Relaxed structures from a DFT study of interstitial Fe in Si3N4 (P63/m)

They can include metastable forms and reference structures, such as a clean host or a free molecule. Learned potentials proposed many of the starting structures, and made any amorphous part.

A periodic cell (FeN96Si72, charge -3, net moment 1 μB), relaxed in HSE06:
169
Lattice="0 -13.173 0 11.4082 -6.5865 0 -3.8027 6.5865 11.6245" pbc="T T T"
N 8.62 -15.366 0.718
Si 5.392 -14.685 0.72
Si 10.013 -14.332 0.721
N 5.222 -12.958 0.713
N 1.377 -11.196 0.726
N 8.982 -11.194 0.731
Si -0.209 -10.497 0.728
Si 7.395 -10.493 0.745
N -0.009 -8.78 0.714
N 4.817 -8.754 0.732
Si 1.586 -8.102 0.723
Si 9.203 -8.107 0.729
Si 6.224 -7.74 0.733
N 1.408 -6.38 0.736
N 9.017 -6.381 0.718
N 5.173 -4.614 0.726
Si 3.582 -3.911 0.718
N 1.024 -2.189 0.731
N 3.801 -2.194 0.72
Si 2.419 -1.155 0.727
N 7.609 -8.775 0.755
N 10.389 -17.602 2.173
Si 7.81 -15.866 2.174
N 6.237 -15.141 2.17
N 2.396 -13.375 2.174
N 9.96 -13.381 2.159
Si 5.188 -12.016 2.169
Si 2.207 -11.653 2.179
Si 9.822 -11.652 2.184
N 3.803 -10.979 2.183
N 6.588 -10.991 2.193
Si 4 -9.259 2.179
N 2.413 -8.575 2.161
N 10.041 -8.551 2.18
N 6.186 -6.793 2.186
Si 1.385 -5.446 2.225
Si 8.982 -5.441 2.177
Si 6.004 -5.069 2.181
N 0.003 -4.394 2.175
N 2.785 -4.407 2.163
N 7.598 -4.408 2.162
Si 0.22 -2.682 2.188
N 8.617 -15.4 3.614
Si 5.418 -14.687 3.633
Si 9.985 -14.334 3.622
N 5.244 -12.96 3.627
N 1.361 -11.229 3.627
N 8.995 -11.165 3.623
Si -0.223 -10.507 3.64
Si 7.407 -10.496 3.641
N -0.039 -8.794 3.6
N 4.82 -8.766 3.628
N 7.604 -8.778 3.642
Si 1.562 -8.125 3.625
Si 9.205 -8.116 3.641
Si 6.219 -7.745 3.637
N 1.383 -6.41 3.635
N 8.993 -6.392 3.627
N 5.175 -4.607 3.625
Si 3.588 -3.875 3.615
N 1.023 -2.157 3.626
N 3.828 -2.162 3.586
Si 2.433 -1.151 3.63
N 2.364 -8.712 5.016
N -1.575 -6.794 5.01
N 2.751 -4.277 5.016
Si 5.204 -12.022 5.087
Si 2.216 -11.654 5.085
N 3.821 -10.994 5.087
N 6.603 -10.995 5.093
Si 3.97 -9.27 5.066
N 6.185 -6.79 5.086
Si 8.965 -5.443 5.089
Si -1.558 -5.075 5.076
Si 5.99 -5.053 5.093
N 0.031 -4.412 5.07
N 7.59 -4.393 5.096
Si 0.243 -2.721 5.087
Si 7.862 -2.66 5.125
N -1.357 -1.976 5.084
N 6.247 -1.975 5.088
N 2.421 -0.206 5.078
N -1.021 2.119 5.076
Si 1.418 -5.579 5.27
Fe 3.243 -6.241 6.384
N 8.701 -15.347 6.538
N 5.242 -12.968 6.538
N 1.365 -11.285 6.537
N 9.015 -11.186 6.54
Si -0.208 -10.534 6.536
Si 7.434 -10.512 6.541
N 0.054 -8.888 6.53
N 7.607 -8.786 6.539
N 4.771 -8.713 6.53
Si 9.218 -8.124 6.542
Si 1.635 -7.941 6.519
Si 6.224 -7.746 6.54
Si -1.094 -7.592 6.538
N 0.461 -6.59 6.539
N 8.994 -6.399 6.54
N 3.816 -2.181 6.538
N 1.021 -2.15 6.536
Si 5.4 -1.53 6.54
Si 2.437 -1.152 6.54
N 5.103 -4.676 6.552
Si 3.46 -3.914 6.577
Si 1.527 -5.528 7.792
Si 5.204 -12.012 7.983
N 3.818 -10.985 7.984
N 6.604 -10.99 7.989
Si 3.969 -9.258 7.996
N 2.373 -8.668 8.03
N 6.194 -6.793 7.995
Si -1.536 -5.073 7.999
Si 5.991 -5.057 8
N 0.05 -4.415 7.999
N 7.59 -4.392 7.987
Si 0.26 -2.726 7.998
Si 7.865 -2.66 7.954
N -1.35 -1.98 7.994
N 6.25 -1.97 7.993
N 2.423 -0.204 8.003
Si -2.441 1.146 7.993
Si 2.216 1.52 7.989
N -1.02 2.126 7.996
N -1.574 -6.792 8.063
N 2.679 -4.115 8.122
Si 7.415 -10.497 9.443
N 4.82 -8.768 9.44
N 7.607 -8.779 9.441
Si 1.573 -8.103 9.432
Si 6.22 -7.748 9.441
N 1.445 -6.385 9.423
Si -2.199 -1.529 9.435
Si 5.433 -1.498 9.448
N 5.254 0.226 9.441
N 1.365 1.954 9.447
Si -0.221 2.679 9.431
N -0.028 -8.779 9.463
Si -1.42 -7.742 9.451
N -2.405 -4.578 9.452
N 5.162 -4.605 9.459
Si 3.588 -3.833 9.489
N 1.01 -2.125 9.466
N 3.845 -2.127 9.527
Si 2.433 -1.141 9.456
N -2.412 0.195 9.451
N -2.785 4.361 9.462
Si 1.398 -5.432 10.845
Si 5.19 -12.009 10.893
N 3.802 -10.979 10.889
N 6.595 -10.994 10.897
Si 3.999 -9.259 10.888
N 2.415 -8.57 10.903
N -1.435 -6.789 10.913
N 6.177 -6.797 10.893
Si -1.581 -5.06 10.894
Si 6.001 -5.069 10.9
N 0.01 -4.387 10.906
N 2.786 -4.382 10.931
N 7.597 -4.409 10.909
Si 0.213 -2.67 10.896
Si 7.821 -2.697 10.903
N -1.378 -1.968 10.899
N 6.251 -1.963 10.91
N 2.398 -0.194 10.916
Si -2.424 1.144 10.906
Si 2.205 1.526 10.897
N -1.021 2.164 10.892

A periodic cell (FeN96Si72, charge -1, net moment 3 μB), relaxed in HSE06:
169
Lattice="0 -13.173 0 11.4082 -6.5865 0 -3.8027 6.5865 11.6245" pbc="T T T"
N 8.65 -15.368 0.735
Si 5.407 -14.685 0.719
Si 10.023 -14.314 0.724
N 5.246 -12.958 0.737
N 8.984 -11.201 0.719
Si -0.218 -10.467 0.742
Si 7.395 -10.506 0.724
N -0.008 -8.754 0.723
N 7.613 -8.792 0.743
N 4.827 -8.74 0.741
Si 1.592 -8.102 0.733
Si 9.201 -8.11 0.73
Si 6.242 -7.747 0.744
N 1.406 -6.378 0.73
N 9.025 -6.384 0.73
N 5.182 -4.622 0.721
Si 3.597 -3.898 0.715
N 1.023 -2.175 0.724
N 1.386 -11.073 0.781
N 3.813 -2.186 0.753
Si 2.43 -1.126 0.799
N 10.385 -17.576 2.19
Si 7.818 -15.853 2.174
N 6.235 -15.145 2.178
N 9.986 -13.369 2.174
Si 5.184 -12.017 2.182
Si 2.202 -11.645 2.2
Si 9.817 -11.645 2.173
N 3.802 -10.977 2.186
N 6.585 -10.99 2.18
Si 4.011 -9.261 2.18
N 10.038 -8.556 2.183
N 2.433 -8.539 2.187
N 6.207 -6.789 2.189
Si 1.382 -5.427 2.178
Si 8.989 -5.43 2.18
Si 6.011 -5.065 2.176
N 0 -4.389 2.18
N 2.785 -4.409 2.174
N 7.604 -4.394 2.177
Si 0.218 -2.672 2.176
N 2.363 -13.371 2.269
N 8.622 -15.357 3.624
Si 5.388 -14.696 3.623
Si 10.016 -14.322 3.623
N 5.217 -12.969 3.635
N 8.977 -11.189 3.618
Si -0.214 -10.489 3.646
Si 7.392 -10.492 3.629
N -0.007 -8.772 3.631
N 4.821 -8.764 3.633
N 7.606 -8.777 3.64
Si 1.588 -8.102 3.636
Si 9.201 -8.104 3.633
Si 6.222 -7.742 3.636
N 1.401 -6.378 3.633
N 9.023 -6.379 3.633
N 5.169 -4.617 3.627
Si 3.583 -3.91 3.629
N 1.018 -2.192 3.645
N 3.795 -2.195 3.647
N 1.372 -11.184 3.659
Si 2.41 -1.155 3.677
Si 5.184 -12.022 5.088
Si 2.202 -11.647 5.105
N 3.8 -10.984 5.089
N 6.584 -10.995 5.082
Si 4.01 -9.267 5.083
N 2.425 -8.551 5.089
N -1.453 -6.787 5.065
N 6.185 -6.792 5.083
Si 1.368 -5.435 5.087
Si 8.991 -5.432 5.087
Si -1.608 -5.056 5.076
Si 6.006 -5.071 5.077
N -0.01 -4.397 5.085
N 2.775 -4.421 5.082
N 7.597 -4.406 5.068
Si 0.205 -2.684 5.089
Si 7.804 -2.691 5.065
N -1.37 -1.963 5.082
N 6.22 -1.984 5.072
N 2.383 -0.201 5.119
N -1.021 2.185 5.099
N 8.601 -15.403 6.52
N 5.227 -12.98 6.538
N 8.995 -11.078 6.5
Si 7.382 -10.467 6.531
N -0.024 -8.75 6.545
N 4.847 -8.79 6.519
N 7.601 -8.759 6.54
Si 1.587 -8.104 6.549
Si 9.201 -8.113 6.536
Si -1.443 -7.737 6.529
Si 6.218 -7.739 6.532
N 1.386 -6.378 6.543
N 9.022 -6.391 6.531
N 5.164 -4.635 6.529
Si 3.584 -3.924 6.533
N 1.015 -2.18 6.54
N 3.789 -2.211 6.521
Si 5.378 -1.539 6.522
Si 2.42 -1.166 6.548
N 1.374 -11.184 6.559
Si -0.22 -10.477 6.564
N -1.691 -6.691 7.86
Si 5.191 -12.028 7.995
N 3.813 -10.986 7.983
N 6.584 -10.976 7.991
Si 4.044 -9.274 7.979
N 2.509 -8.505 7.962
N 6.161 -6.811 7.99
Si 1.388 -5.441 8.001
Si 5.99 -5.095 7.983
Si -1.584 -4.969 7.954
N 7.588 -4.462 7.961
N 0.025 -4.38 7.989
N 2.79 -4.423 7.993
Si 7.774 -2.766 7.954
Si 0.222 -2.66 7.999
N 6.177 -2.05 7.961
N -1.368 -1.965 7.993
N 2.425 -0.223 7.985
Si -2.409 1.132 7.989
Si 2.225 1.497 7.997
N -1.02 2.152 7.998
Si 8.254 -13.505 9.091
Si 7.401 -10.485 9.449
N 0.225 -8.936 9.404
N 4.846 -8.794 9.445
N 7.607 -8.77 9.449
Si 1.667 -8.141 9.441
Si 6.221 -7.746 9.446
N 1.399 -6.396 9.449
N 5.177 -4.626 9.44
Si 3.592 -3.922 9.448
N 3.803 -2.212 9.448
N 1.026 -2.14 9.443
Si 5.392 -1.536 9.435
N -2.393 0.198 9.448
N 5.145 0.19 9.443
Si -0.158 2.639 9.442
N -2.901 4.401 9.379
N -2.369 -4.5 9.453
Si -2.206 -1.523 9.45
Si 2.445 -1.149 9.451
N 1.387 1.834 9.452
Fe -1.072 -7.547 9.608
Si 5.19 -12.029 10.895
N 3.814 -10.986 10.906
N 6.599 -11.002 10.902
Si 4.041 -9.275 10.906
N 2.5 -8.519 10.92
N 6.18 -6.79 10.892
Si 1.364 -5.43 10.904
Si 6.018 -5.066 10.891
N 2.788 -4.42 10.897
N 7.612 -4.4 10.895
N 0.038 -4.327 10.897
Si 7.818 -2.684 10.884
Si 0.231 -2.631 10.901
N 6.221 -1.981 10.901
N -1.362 -1.945 10.906
N 2.431 -0.226 10.92
Si -2.408 1.155 10.897
Si 2.227 1.492 10.904
N -1.008 2.165 10.895
Si -1.56 -4.98 10.963
N -1.323 -6.599 11.211

A periodic cell (FeN96Si72, net moment 2 μB), relaxed in HSE06:
169
Lattice="0 -13.173 0 11.4082 -6.5865 0 -3.8027 6.5865 11.6245" pbc="T T T"
N 8.626 -15.352 0.737
Si 5.396 -14.691 0.733
Si 10.025 -14.327 0.733
N 5.208 -12.967 0.737
N 1.373 -11.201 0.727
N 8.983 -11.2 0.737
Si -0.213 -10.498 0.727
Si 7.395 -10.5 0.733
N -0.002 -8.782 0.723
N 4.822 -8.761 0.721
N 7.606 -8.784 0.723
Si 1.59 -8.107 0.719
Si 9.198 -8.108 0.727
Si 6.226 -7.743 0.719
N 1.41 -6.382 0.721
N 9.014 -6.384 0.727
N 5.177 -4.617 0.721
Si 3.592 -3.91 0.719
N 1.021 -2.175 0.727
N 3.804 -2.194 0.723
Si 2.423 -1.153 0.727
N 10.387 -17.585 2.179
Si 7.816 -15.85 2.187
N 6.232 -15.143 2.185
N 2.394 -13.376 2.179
N 9.999 -13.378 2.185
Si 5.182 -12.017 2.187
Si 2.21 -11.651 2.179
Si 9.818 -11.653 2.187
N 3.802 -10.975 2.183
N 6.587 -10.998 2.185
Si 4.013 -9.259 2.173
N 2.425 -8.56 2.169
N 10.035 -8.558 2.179
N 6.2 -6.793 2.169
Si 1.383 -5.432 2.173
Si 8.985 -5.434 2.179
Si 6.012 -5.068 2.173
N 0.002 -4.391 2.183
N 2.783 -4.407 2.169
N 7.604 -4.392 2.183
Si 0.213 -2.675 2.179
N 8.62 -15.346 3.639
Si 5.396 -14.69 3.636
Si 10.024 -14.328 3.636
N 5.216 -12.966 3.639
N 1.371 -11.207 3.632
N 8.98 -11.207 3.639
Si -0.214 -10.501 3.632
Si 7.396 -10.501 3.636
N -0.008 -8.784 3.626
N 4.822 -8.755 3.624
N 7.611 -8.788 3.626
Si 1.584 -8.114 3.619
Si 9.201 -8.108 3.632
Si 6.235 -7.744 3.619
N 1.415 -6.385 3.624
N 9.02 -6.382 3.632
N 5.171 -4.619 3.624
Si 3.589 -3.901 3.619
N 1.017 -2.17 3.632
N 3.805 -2.188 3.626
Si 2.421 -1.151 3.632
Si 5.184 -12.017 5.09
Si 2.212 -11.649 5.085
N 3.806 -10.975 5.085
N 6.586 -10.993 5.091
Si 4.006 -9.257 5.069
N 2.406 -8.598 5.062
N -1.405 -6.793 5.091
N 6.244 -6.791 5.062
Si 1.388 -5.427 5.069
Si 8.982 -5.432 5.085
Si -1.591 -5.068 5.09
Si 6.014 -5.075 5.069
N 0 -4.395 5.085
N 2.759 -4.371 5.062
N 7.602 -4.389 5.086
Si 0.213 -2.678 5.085
Si 7.815 -2.675 5.09
N -1.374 -1.973 5.086
N 6.227 -1.973 5.091
N 2.396 -0.204 5.086
N -1.021 2.176 5.086
N 8.626 -15.351 6.542
N 5.208 -12.968 6.542
N 1.376 -11.2 6.539
N 8.982 -11.2 6.542
Si -0.21 -10.495 6.536
Si 7.396 -10.495 6.542
N 0.009 -8.778 6.54
N 7.598 -8.777 6.54
N 4.798 -8.732 6.53
Si 1.609 -8.11 6.522
Si 9.193 -8.107 6.536
Si -1.379 -7.744 6.542
Si 6.219 -7.725 6.522
N 1.447 -6.375 6.53
N 9.011 -6.381 6.539
N 5.163 -4.652 6.53
Si 3.58 -3.925 6.522
N 1.021 -2.178 6.539
N 3.802 -2.205 6.54
Si 5.391 -1.521 6.542
Si 2.424 -1.158 6.536
Fe 3.803 -6.586 7.266
Si 5.181 -12.016 7.994
N 3.803 -10.968 7.991
N 6.585 -10.995 7.992
Si 4.025 -9.248 8.009
N 2.443 -8.52 8
N -1.406 -6.792 7.992
N 6.157 -6.798 8
Si 1.386 -5.448 8.009
Si -1.588 -5.066 7.994
Si 5.996 -5.063 8.009
N 0.008 -4.396 7.991
N 2.809 -4.442 8
N 7.597 -4.395 7.991
Si 0.209 -2.678 7.989
Si 7.815 -2.678 7.994
N -1.376 -1.973 7.988
N 6.229 -1.973 7.992
N 2.397 -0.205 7.988
Si -2.424 1.158 7.989
Si 2.215 1.52 7.989
N -1.021 2.178 7.988
Si 7.392 -10.495 9.446
N 0.004 -8.784 9.445
N 7.605 -8.778 9.445
Si -1.377 -7.74 9.446
N -2.429 -4.614 9.444
N 1.02 -2.18 9.44
N 3.799 -2.198 9.445
Si -2.212 -1.518 9.44
Si 5.393 -1.524 9.446
Si 2.421 -1.156 9.44
N -2.398 0.207 9.44
N 5.21 0.204 9.444
N 1.378 1.973 9.44
Si -0.209 2.675 9.44
N -2.781 4.41 9.444
N 4.846 -8.802 9.469
Si 1.591 -8.097 9.461
Si 6.217 -7.746 9.461
N 1.361 -6.382 9.469
N 5.2 -4.574 9.469
Si 3.6 -3.916 9.461
Si 5.184 -12.022 10.899
N 3.801 -10.985 10.905
N 6.589 -11.003 10.899
Si 4.016 -9.272 10.911
N 2.434 -8.554 10.907
N -1.415 -6.791 10.899
N 6.191 -6.788 10.907
Si 1.37 -5.428 10.911
Si -1.595 -5.065 10.899
Si 6.022 -5.059 10.912
N -0.006 -4.385 10.905
N 2.783 -4.418 10.907
N 7.613 -4.389 10.905
Si 0.209 -2.672 10.895
Si 7.819 -2.672 10.899
N -1.374 -1.965 10.892
N 6.234 -1.966 10.899
N 2.389 -0.207 10.892
Si -2.419 1.155 10.895
Si 2.21 1.517 10.895
N -1.015 2.173 10.891

A periodic cell (FeN96Si72, charge +1, net moment 3 μB), relaxed in HSE06:
169
Lattice="0 -13.173 0 11.4082 -6.5865 0 -3.8027 6.5865 11.6245" pbc="T T T"
N 8.629 -15.359 0.728
Si 5.396 -14.69 0.724
Si 10.024 -14.328 0.724
N 5.2 -12.966 0.728
N 1.383 -11.191 0.714
N 8.987 -11.193 0.728
Si -0.205 -10.496 0.707
Si 7.397 -10.501 0.724
N -0.005 -8.785 0.734
N 4.824 -8.759 0.731
N 7.611 -8.785 0.734
Si 1.59 -8.11 0.729
Si 9.192 -8.102 0.707
Si 6.228 -7.74 0.729
N 1.41 -6.385 0.731
N 9 -6.38 0.713
N 5.174 -4.616 0.731
Si 3.589 -3.909 0.729
N 1.025 -2.189 0.714
N 3.802 -2.19 0.734
Si 2.421 -1.161 0.707
N 10.427 -17.65 2.178
Si 7.813 -15.842 2.178
N 6.232 -15.139 2.178
N 2.318 -13.378 2.178
N 9.995 -13.379 2.178
Si 5.19 -12.018 2.178
Si 9.813 -11.658 2.178
Si 2.221 -11.631 2.163
N 3.806 -10.976 2.184
N 6.589 -11 2.178
Si 4.016 -9.256 2.18
N 2.422 -8.571 2.184
N 10.072 -8.491 2.178
N 6.211 -6.79 2.184
Si 1.384 -5.436 2.18
Si 8.962 -5.435 2.163
Si 6.008 -5.067 2.18
N 0 -4.394 2.184
N 2.775 -4.399 2.184
N 7.603 -4.389 2.184
Si 0.226 -2.694 2.163
Fe 0 0 2.906
N 8.633 -15.36 3.628
Si 5.4 -14.693 3.632
Si 10.024 -14.323 3.632
N 5.197 -12.97 3.628
N 1.336 -11.269 3.634
N 8.986 -11.189 3.628
Si -0.225 -10.479 3.65
Si 7.392 -10.503 3.632
N 0 -8.779 3.628
N 4.819 -8.759 3.634
N 7.602 -8.783 3.628
Si 1.595 -8.101 3.634
Si 9.188 -8.129 3.65
Si 6.219 -7.741 3.634
N 1.413 -6.38 3.634
N 9.09 -6.381 3.634
N 5.176 -4.62 3.634
Si 3.595 -3.917 3.634
N 3.805 -2.198 3.628
N 0.981 -2.11 3.634
Si 2.446 -1.152 3.65
Si 5.18 -12.019 5.083
Si 2.216 -11.657 5.105
N 3.798 -10.975 5.078
N 6.584 -11 5.081
Si 4.012 -9.258 5.088
N 2.421 -8.566 5.084
N -1.41 -6.788 5.081
N 6.208 -6.793 5.085
Si 1.384 -5.431 5.088
Si 8.987 -5.425 5.105
Si -1.591 -5.063 5.083
Si 6.012 -5.07 5.088
N 0.005 -4.388 5.078
N 2.779 -4.4 5.084
N 7.606 -4.397 5.078
Si 0.205 -2.677 5.105
Si 7.819 -2.678 5.083
N -1.383 -1.982 5.099
N 6.234 -1.971 5.081
N 2.408 -0.206 5.099
N -1.025 2.189 5.099
N 8.626 -15.351 6.533
N 5.209 -12.968 6.533
N 1.37 -11.206 6.544
N 8.981 -11.2 6.533
Si 7.393 -10.501 6.536
N 0 -8.778 6.539
N 4.819 -8.759 6.537
N 7.602 -8.785 6.539
Si 1.592 -8.105 6.541
Si -1.383 -7.738 6.536
Si 6.223 -7.742 6.541
N 1.413 -6.38 6.537
N 9.02 -6.384 6.544
N 5.177 -4.62 6.537
Si 3.593 -3.912 6.541
N 1.018 -2.17 6.544
N 3.807 -2.197 6.539
Si 5.398 -1.52 6.536
Si -0.212 -10.49 6.553
Si 9.191 -8.111 6.553
Si 2.429 -1.158 6.553
Si 5.182 -12.019 7.986
N 3.801 -10.977 7.988
N 6.585 -11 7.987
Si 4.012 -9.261 7.992
N 2.427 -8.557 7.992
N -1.41 -6.79 7.987
N 6.198 -6.793 7.992
Si 1.382 -5.431 7.992
Si -1.591 -5.065 7.986
Si 6.014 -5.068 7.992
N 0.001 -4.39 7.988
N 2.784 -4.409 7.992
N 7.606 -4.392 7.988
Si 0.211 -2.674 8
Si 7.818 -2.676 7.986
N -1.375 -1.972 7.999
N 6.233 -1.97 7.987
N 2.396 -0.205 7.999
Si -2.422 1.154 8
Si 2.211 1.52 8
N -1.021 2.177 7.999
Si 7.394 -10.498 9.437
N 0 -8.781 9.448
N 4.822 -8.764 9.445
N 7.604 -8.783 9.448
Si 1.592 -8.105 9.445
Si -1.381 -7.741 9.437
Si 6.224 -7.742 9.445
N 1.408 -6.38 9.444
N -2.427 -4.614 9.438
N 5.179 -4.616 9.444
Si 3.593 -3.912 9.445
N 1.02 -2.173 9.45
N 3.804 -2.196 9.448
Si 5.395 -1.52 9.437
N -2.392 0.203 9.45
N 5.209 0.205 9.438
N 1.372 1.97 9.45
N -2.782 4.409 9.438
Si -2.212 -1.522 9.451
Si 2.424 -1.154 9.451
Si -0.212 2.676 9.451
Si 5.176 -12.015 10.883
N 3.799 -10.976 10.898
N 6.587 -11.003 10.892
Si 4.012 -9.261 10.895
N 2.429 -8.553 10.899
N -1.414 -6.789 10.892
N 6.193 -6.793 10.899
Si 1.382 -5.431 10.895
Si -1.585 -5.062 10.883
Si 6.014 -5.068 10.895
N 0.004 -4.388 10.898
N 2.787 -4.414 10.899
N 7.606 -4.395 10.898
Si 0.212 -2.672 10.901
Si 7.817 -2.683 10.883
N -1.376 -1.973 10.903
N 6.236 -1.967 10.892
N 2.396 -0.205 10.904
Si -2.42 1.152 10.901
Si 2.208 1.52 10.901
N -1.02 2.177 10.903

A periodic cell (FeN96Si72, charge +2, net moment 4 μB), relaxed in HSE06:
169
Lattice="0 -13.173 0 11.4082 -6.5865 0 -3.8027 6.5865 11.6245" pbc="T T T"
N 8.632 -15.367 0.728
Si 5.395 -14.686 0.722
Si 10.023 -14.33 0.723
N 5.191 -12.964 0.728
N 1.381 -11.202 0.718
N 8.993 -11.186 0.729
Si -0.203 -10.5 0.702
Si 7.4 -10.502 0.723
N -0.008 -8.793 0.744
N 4.827 -8.756 0.732
N 7.619 -8.784 0.744
Si 1.589 -8.115 0.729
Si 9.194 -8.099 0.702
Si 6.233 -7.74 0.729
N 1.41 -6.389 0.732
N 9.012 -6.375 0.72
N 5.168 -4.615 0.732
Si 3.585 -3.905 0.729
N 1.018 -2.183 0.717
N 3.798 -2.183 0.745
Si 2.417 -1.162 0.702
N 10.447 -17.706 2.187
Si 7.811 -15.83 2.177
N 6.234 -15.13 2.177
N 2.263 -13.372 2.191
N 9.99 -13.381 2.177
Si 5.198 -12.021 2.177
Si 9.807 -11.664 2.177
Si 2.241 -11.61 2.156
N 3.816 -10.972 2.189
N 6.594 -11.005 2.177
Si 4.02 -9.249 2.18
N 2.418 -8.583 2.185
N 10.107 -8.443 2.188
N 6.225 -6.787 2.185
Si 1.387 -5.444 2.179
Si 8.924 -5.422 2.156
Si 5.996 -5.067 2.179
N -0.002 -4.403 2.189
N 2.766 -4.39 2.185
N 7.589 -4.378 2.188
Si 0.236 -2.721 2.155
Fe 0 0 2.907
N 8.642 -15.37 3.627
Si 5.412 -14.692 3.633
Si 10.021 -14.316 3.633
N 5.183 -12.973 3.627
N 1.301 -11.317 3.624
N 8.99 -11.177 3.627
Si 7.388 -10.511 3.633
N 0.002 -8.77 3.623
N 4.814 -8.755 3.635
N 7.592 -8.787 3.624
Si 1.601 -8.096 3.635
Si 6.21 -7.739 3.636
N 1.418 -6.379 3.635
N 9.145 -6.387 3.621
N 5.174 -4.63 3.636
Si 3.597 -3.93 3.636
N 3.819 -2.209 3.624
N 0.961 -2.053 3.625
Si -0.236 -10.452 3.657
Si 9.167 -8.15 3.656
Si 2.485 -1.164 3.657
Si 5.175 -12.02 5.083
Si 2.214 -11.661 5.111
N 3.789 -10.976 5.068
N 6.581 -11.004 5.08
Si 4.009 -9.258 5.09
N 2.415 -8.573 5.084
N -1.41 -6.784 5.08
N 6.218 -6.795 5.084
Si 1.386 -5.429 5.09
Si 8.991 -5.425 5.11
Si -1.589 -5.058 5.083
Si 6.014 -5.073 5.09
N 0.008 -4.38 5.068
N 2.776 -4.392 5.084
N 7.61 -4.403 5.068
Si 0.203 -2.673 5.111
Si 7.823 -2.681 5.084
N -1.381 -1.971 5.094
N 6.24 -1.972 5.081
N 2.396 -0.211 5.092
N -1.018 2.183 5.095
N 8.629 -15.355 6.531
N 5.203 -12.968 6.531
N 1.367 -11.21 6.543
N 8.984 -11.196 6.531
Si 7.393 -10.504 6.536
N -0.002 -8.777 6.534
N 4.817 -8.761 6.536
N 7.602 -8.787 6.535
Si 1.59 -8.104 6.543
Si -1.384 -7.737 6.536
Si 6.223 -7.745 6.543
N 1.412 -6.378 6.536
N 9.024 -6.384 6.542
N 5.178 -4.62 6.536
Si 3.595 -3.912 6.543
N 1.017 -2.166 6.543
N 3.808 -2.196 6.533
Si 5.4 -1.519 6.536
Si -0.211 -10.488 6.559
Si 9.189 -8.112 6.559
Si 2.43 -1.16 6.559
Si 5.18 -12.018 7.985
N 3.8 -10.977 7.987
N 6.585 -11.002 7.986
Si 4.011 -9.26 7.992
N 2.425 -8.558 7.992
N -1.411 -6.789 7.986
N 6.199 -6.794 7.992
Si 1.383 -5.43 7.992
Si -1.59 -5.063 7.985
Si 6.014 -5.07 7.992
N 0.002 -4.389 7.986
N 2.785 -4.408 7.992
N 7.606 -4.393 7.986
Si 0.211 -2.675 8.003
Si 7.819 -2.678 7.985
N -1.376 -1.973 7.999
N 6.235 -1.969 7.986
N 2.397 -0.204 7.999
Si -2.422 1.154 8.002
Si 2.211 1.52 8.002
N -1.021 2.178 8
Si 7.394 -10.499 9.434
N 4.821 -8.765 9.445
Si 1.591 -8.103 9.444
Si -1.381 -7.741 9.435
Si 6.222 -7.743 9.445
N 1.407 -6.379 9.445
N -2.427 -4.613 9.437
N 5.181 -4.616 9.445
Si 3.595 -3.913 9.444
Si 5.395 -1.52 9.434
N 5.208 0.204 9.437
N -2.781 4.409 9.437
N -0.001 -8.78 9.451
N 7.603 -8.784 9.45
N 1.02 -2.171 9.451
N 3.805 -2.196 9.45
Si -2.213 -1.523 9.452
Si 2.426 -1.155 9.452
N -2.391 0.202 9.45
N 1.371 1.969 9.451
Si -0.213 2.678 9.452
Si 5.176 -12.013 10.878
N 3.798 -10.977 10.903
N 6.589 -11.007 10.893
Si 4.01 -9.261 10.894
N 2.427 -8.553 10.901
N -1.418 -6.789 10.895
N 6.193 -6.795 10.901
Si 1.382 -5.428 10.894
Si -1.583 -5.061 10.878
Si 6.016 -5.069 10.894
N 0.003 -4.386 10.902
N 2.788 -4.412 10.901
N 7.607 -4.396 10.902
Si 0.213 -2.669 10.901
Si 7.817 -2.685 10.878
N -1.378 -1.977 10.906
N 6.238 -1.963 10.894
N 2.403 -0.205 10.906
Si -2.419 1.15 10.9
Si 2.205 1.519 10.901
N -1.024 2.182 10.906
